Relaxed crystal structures

TiNiAs (P-62m), relaxed in r2SCAN:
{"group": "P-62m", "cell": {"a": 6.173, "c": 3.737}, "sites": [["Ti", "3g", 0.583, 0, 0.5], ["Ni", "3f", 0.2506, 0, 0], ["As", "2c", "1/3", "2/3", 0], ["As", "1b", 0, 0, 0.5]]}

TiNiAs (P-62m), no spin, relaxed in r2SCAN:
{"group": "P-62m", "cell": {"a": 6.196, "c": 3.694}, "sites": [["Ti", "3g", 0.5877, 0, 0.5], ["Ni", "3f", 0.2526, 0, 0], ["As", "2c", "1/3", "2/3", 0], ["As", "1b", 0, 0, 0.5]]}

ZrPdAs (P-62m), no spin, relaxed in r2SCAN:
{"group": "P-62m", "cell": {"a": 6.73, "c": 3.965}, "sites": [["Zr", "3g", 0.5956, 0, 0.5], ["Pd", "3f", 0.2626, 0, 0], ["As", "2c", "1/3", "2/3", 0], ["As", "1b", 0, 0, 0.5]]}

TiNiAs (P4/nmm), relaxed in r2SCAN:
{"group": "P4/nmm", "origin": 1, "cell": {"a": 3.622, "c": 6.298}, "sites": [["Ni", "2a", 0, 0, 0], ["Ti", "2c", 0, 0.5, 0.3455], ["As", "2c", 0, 0.5, 0.7536]]}

TiPdAs (P-62m), relaxed in r2SCAN:
{"group": "P-62m", "cell": {"a": 6.536, "c": 3.847}, "sites": [["Ti", "3g", 0.5891, 0, 0.5], ["Pd", "3f", 0.2597, 0, 0], ["As", "2c", "1/3", "2/3", 0], ["As", "1b", 0, 0, 0.5]]}

TiNiAs (F-43m), relaxed in r2SCAN:
{"group": "F-43m", "cell": {"a": 5.629}, "sites": [["Ti", "4a", 0, 0, 0], ["Ni", "4c", 0.25, 0.25, 0.25], ["As", "4b", 0.5, 0.5, 0.5]]}

TiNiAs (P63mc), relaxed in r2SCAN:
{"group": "P6_3mc", "cell": {"a": 4.01, "c": 6.011}, "sites": [["Ti", "2a", 0, 0, 0.25], ["Ni", "2b", "1/3", "2/3", 0.0879], ["As", "2b", "1/3", "2/3", 0.492]]}
